Relaxed surfaces of Be3Ir5Si2 (R-3m)

Miller indices refer to the conventional cell with roughly a = 4.0 Å, c = 24.7 Å. A slab's termination, or an adsorbate's site, needn't be the most stable one. Unless it was free, the lattice is the bulk crystal's, which may come from another functional.

A (11-20) slab (12 Be, 20 Ir and 8 Si atoms), relaxed in RPBE:
40
Lattice="7.0476 0 0 2.3492 8.3601 0 0 0 20.4234" pbc="T T F"
Be 0 0 7.071
Si 4.7 1.664 7.088
Si 4.697 6.696 7.088
Ir 2.339 0.835 7.207
Be 2.328 3.46 7.229
Ir 4.698 4.18 7.233
Be 7.069 4.9 7.229
Ir 7.058 7.525 7.207
Ir 7.036 2.479 7.251
Ir 2.361 5.882 7.251
Be 3.524 0 9.107
Be 5.89 3.458 9.142
Be 3.507 4.902 9.142
Ir 5.867 0.83 9.239
Si 1.186 1.671 9.163
Ir 3.539 2.495 9.231
Ir 5.857 5.865 9.231
Si 8.21 6.689 9.163
Ir 3.53 7.53 9.239
Ir 1.175 4.18 9.256
Ir 2.343 0.83 11.184
Ir 7.063 2.495 11.192
Ir 4.698 4.18 11.167
Ir 2.334 5.865 11.192
Ir 7.054 7.53 11.184
Be 0 0 11.316
Si 4.71 1.671 11.26
Be 2.366 3.458 11.282
Be 7.031 4.902 11.282
Si 4.686 6.689 11.26
Ir 5.862 0.835 13.216
Ir 3.512 2.479 13.172
Be 5.852 3.46 13.194
Ir 1.175 4.18 13.191
Be 3.545 4.9 13.194
Ir 5.885 5.882 13.172
Ir 3.534 7.525 13.216
Si 1.176 1.664 13.336
Si 8.221 6.696 13.336
Be 3.524 0 13.352

A (11-20) slab with H added as an adsorbate (12 Be, 1 H, 20 Ir and 8 Si atoms), relaxed in RPBE with the first 20 atoms held:
41
Lattice="7.0476 0 0 2.3492 8.3601 0 0 0 20.4234" pbc="T T F"
Be 0 0 5.821
Si 4.7 1.664 5.838
Si 4.697 6.696 5.838
Ir 2.339 0.835 5.957
Ir 7.036 2.479 6.001
Be 2.328 3.46 5.979
Ir 4.698 4.18 5.983
Be 7.069 4.9 5.979
Ir 2.361 5.882 6.001
Ir 7.058 7.525 5.957
Be 3.524 0 7.857
Si 1.186 1.671 7.913
Be 5.89 3.458 7.892
Be 3.507 4.902 7.892
Si 8.21 6.689 7.913
Ir 5.867 0.83 7.989
Ir 3.539 2.495 7.981
Ir 1.175 4.18 8.006
Ir 5.857 5.865 7.981
Ir 3.53 7.53 7.989
Ir 2.338 0.826 9.928
Ir 7.065 2.502 9.944
Ir 4.702 4.18 9.917
Ir 2.338 5.865 9.946
Ir 7.042 7.514 9.947
Si 4.708 1.666 9.997
Be 2.368 3.463 10.028
Be 7.039 4.911 10.026
Si 4.682 6.695 10.025
Be 7.03 0.004 10.062
Ir 3.498 2.457 11.908
Ir 1.2 4.197 11.937
Ir 5.848 0.864 11.968
Be 5.85 3.478 11.959
Be 3.598 4.883 11.954
Ir 5.87 5.873 11.973
Ir 3.499 7.552 11.965
Si 1.156 1.675 12.082
Si 8.188 6.717 12.085
Be 5.856 8.334 12.085
H 5.22 5.208 13.325

A (11-20) slab with H added as an adsorbate (12 Be, 1 H, 20 Ir and 8 Si atoms), relaxed in RPBE with the first 20 atoms held:
41
Lattice="7.0476 0 0 2.3492 8.3601 0 0 0 20.4234" pbc="T T F"
Be 0 0 5.821
Si 4.7 1.664 5.838
Si 4.697 6.696 5.838
Ir 2.339 0.835 5.957
Ir 7.036 2.479 6.001
Be 2.328 3.46 5.979
Ir 4.698 4.18 5.983
Be 7.069 4.9 5.979
Ir 2.361 5.882 6.001
Ir 7.058 7.525 5.957
Be 3.524 0 7.857
Si 1.186 1.671 7.913
Be 5.89 3.458 7.892
Be 3.507 4.902 7.892
Si 8.21 6.689 7.913
Ir 5.867 0.83 7.989
Ir 3.539 2.495 7.981
Ir 1.175 4.18 8.006
Ir 5.857 5.865 7.981
Ir 3.53 7.53 7.989
Ir 2.332 0.816 9.943
Ir 7.06 2.492 9.94
Ir 4.701 4.186 9.915
Ir 7.048 7.536 9.939
Be 7.039 0 10.041
Si 4.71 1.667 10.004
Be 2.374 3.465 10.024
Be 7.042 4.9 10.031
Ir 2.342 5.887 9.956
Si 4.695 6.68 10.02
Ir 3.528 2.47 11.91
Be 5.861 3.459 11.929
Ir 1.192 4.16 11.936
Be 3.565 4.902 11.94
Ir 5.925 5.857 11.923
Ir 5.881 0.817 11.962
Ir 3.578 7.471 12.048
Be 3.485 0.028 12.131
Si 1.186 1.653 12.061
Si 8.253 6.682 12.085
H 4.476 7.627 13.422
